Relaxed point defects in Tm2O2Se (P-3m1)

Each is one defect in a periodic cell, named by the atoms that it adds and removes. Nearby atoms may have rearranged, and its site needn't be the most stable one. Unless it was free, the lattice is the bulk crystal's, which may come from another functional.

One interstitial H atom (HO24Se12Tm24, charge +1), loosely relaxed in r2SCAN:
61
Lattice="7.5052 0 -6.6886 -3.7526 6.4997 -6.6886 3.7526 6.4997 6.6886" pbc="T T T"
O 1.846 5.405 -9.203
O 5.647 5.392 -9.204
O 3.754 8.668 -9.014
Tm 3.745 4.327 -8.652
Tm 1.74 7.515 -8.633
Tm 5.762 7.501 -8.634
H 3.756 8.665 -8.016
Se 1.882 3.256 -6.696
Se 5.631 3.257 -6.687
Se -0.036 6.492 -6.68
Se 3.756 6.504 -6.718
Se 5.625 9.749 -6.718
Tm 7.509 2.164 -4.805
Tm 3.747 2.178 -4.741
Tm -1.887 5.405 -4.741
Tm 1.878 5.41 -4.741
Tm 5.633 5.421 -4.738
Tm 0.004 8.667 -4.739
Tm 3.751 8.665 -4.733
Tm 7.512 8.665 -4.74
Tm 5.629 11.921 -4.739
O 0.003 4.336 -4.196
O 3.769 4.338 -4.189
O 1.882 7.575 -4.199
O 5.63 7.593 -4.199
O 3.751 10.829 -4.2
O 7.493 10.838 -4.189
O 5.668 1.112 -4.147
O 7.508 4.285 -4.149
O -1.914 7.602 -4.149
O 0 2.171 -2.519
O 3.718 2.162 -2.516
O 1.883 5.41 -2.515
O 9.39 5.447 -2.515
O 5.631 5.455 -2.514
O 0.029 8.652 -2.514
O 3.75 8.666 -2.512
O 7.51 8.673 -2.514
O 1.871 11.914 -2.516
Tm 1.848 1.077 -1.97
Tm 0.017 4.318 -1.968
Tm 3.752 4.34 -1.964
Tm 1.899 7.572 -1.962
Tm 5.625 7.613 -1.962
Tm 9.393 7.609 -1.968
Tm 0.008 10.836 -1.964
Tm 3.734 10.816 -1.962
Tm 7.508 4.486 -1.945
Se 1.882 3.247 -0.003
Se 5.632 3.246 -0.031
Se 0.027 6.477 0.007
Se 3.757 6.492 -0.005
Se 7.514 6.531 0.003
Se 1.87 9.75 -0.009
Tm 1.888 5.414 1.948
Tm 5.63 5.416 1.947
Tm 3.755 8.669 1.936
O 3.752 4.322 2.5
O 1.878 7.585 2.492
O 5.628 7.576 2.491
Se 3.751 6.499 6.688

One interstitial H atom (HO24Se12Tm24, atomic moments summing to 0.7 μB), loosely relaxed in r2SCAN:
61
Lattice="7.5052 0 -6.6886 -3.7526 6.4997 -6.6886 3.7526 6.4997 6.6886" pbc="T T T"
O 5.585 5.335 -9.192
O 1.844 5.402 -9.202
O 3.754 8.685 -9.011
Tm 3.724 4.323 -8.656
Tm 5.832 7.46 -8.68
Tm 1.737 7.513 -8.633
H 3.793 8.587 -8.034
Se 7.503 0.001 -6.684
Se 1.875 3.269 -6.689
Se 5.625 3.265 -6.695
Se -0.034 6.491 -6.69
Se 3.756 6.518 -6.729
Se 5.637 9.746 -6.72
Tm 7.482 2.175 -4.806
Tm 3.741 2.194 -4.742
Tm -1.83 5.431 -4.707
Tm 1.826 5.45 -4.713
Tm 5.624 5.424 -4.741
Tm 0.001 8.607 -4.709
Tm 3.78 8.686 -4.736
Tm 7.515 8.674 -4.745
Tm 5.635 11.916 -4.74
O 0.012 4.248 -4.209
O 3.78 4.343 -4.195
O -1.989 7.644 -4.157
O 1.957 7.622 -4.213
O 5.64 7.588 -4.199
O 3.744 10.844 -4.197
O 7.482 10.829 -4.197
O 5.65 1.111 -4.145
O 7.5 4.288 -4.146
O -0.009 2.159 -2.513
O 3.718 2.175 -2.515
O 1.946 5.379 -2.506
O 5.646 5.46 -2.51
O 9.372 5.457 -2.51
O 0.039 8.74 -2.501
O 3.766 8.67 -2.509
O 7.507 8.663 -2.513
O 1.86 11.919 -2.512
Tm 1.845 1.088 -1.966
Tm 3.771 4.333 -1.961
Tm 0.025 4.364 -2
Tm 1.857 7.555 -1.996
Tm 5.62 7.614 -1.959
Tm 9.39 7.615 -1.966
Tm 3.722 10.815 -1.959
Tm 0.002 10.854 -1.961
Tm 7.509 4.472 -1.936
Se 1.88 3.24 -0.002
Se 5.625 3.238 -0.018
Se 0.034 6.475 0.009
Se 3.755 6.491 -0.011
Se 7.513 6.531 0.014
Se 1.872 9.753 -0.005
Tm 1.888 5.403 1.949
Tm 5.618 5.411 1.948
Tm 3.753 8.642 1.934
O 3.742 4.34 2.497
O 1.871 7.577 2.492
O 5.634 7.573 2.494
